Relaxed surfaces of Ni2O3 (R-3c)

Miller indices refer to the conventional cell with roughly a = 5.0 Å, c = 13.4 Å. A slab's termination, or an adsorbate's site, needn't be the most stable one. Unless it was free, the lattice is the bulk crystal's, which may come from another functional.

A (01-12) slab with Cl added as an adsorbate (ClNi24O36, net moment 3.7 μB), relaxed in RPBE with the first 32 atoms held:
61
Lattice="4.94 5.3074 0 -4.94 5.3074 0 0 0 23.3888" pbc="T T F"
O -0.766 3.771 5.801
O -1.704 6.425 5.801
O 3.236 6.425 5.801
O -0.766 9.078 5.801
Ni -0.071 1.984 6.141
Ni -2.399 4.637 6.141
Ni 2.541 4.637 6.141
Ni -0.071 7.291 6.141
O 1.502 3.081 6.709
O -3.972 5.735 6.709
O 0.968 5.735 6.709
O 1.502 8.389 6.709
Ni -0.005 4.213 7.504
Ni -2.465 6.867 7.504
Ni 2.475 6.867 7.504
Ni -0.005 9.52 7.504
O -0.765 2.457 7.997
O -1.705 5.111 7.997
O 3.235 5.111 7.997
O -0.765 7.764 7.997
O 0.769 4.214 9.303
O -3.239 6.868 9.303
O 1.701 6.868 9.303
O 0.769 9.522 9.303
Ni 0 2.422 9.751
Ni -2.47 5.076 9.751
Ni 2.47 5.076 9.751
Ni 0 7.729 9.751
O -1.492 3.54 10.444
O -0.978 6.194 10.444
O 3.962 6.194 10.444
O -1.492 8.848 10.444
Ni 0 4.655 11.136
Ni -2.468 7.309 11.133
Ni -0.001 9.967 11.129
Ni 2.464 7.321 11.162
O 0.769 2.856 11.578
O -3.239 5.515 11.577
O 1.7 5.517 11.588
O 0.765 8.172 11.573
O -0.759 4.614 12.888
O 4.177 4.617 12.879
O -1.696 7.263 12.88
O -1.721 1.972 12.97
Ni 0.009 2.854 13.377
Ni -2.458 5.504 13.369
Ni 2.484 5.501 13.384
Ni 0.004 8.153 13.362
O -3.434 3.974 14.126
O 0.989 1.311 14.166
O 1.515 3.97 14.167
O 0.985 6.612 14.158
Ni -2.388 7.724 14.741
Ni -0.045 10.359 14.743
Ni -0.057 5.077 14.758
Ni 2.548 7.717 14.808
O -0.723 3.276 15.062
O -1.694 5.938 15.064
O 3.262 5.876 15.066
O -0.752 8.575 15.052
Cl 1.993 7.961 16.908
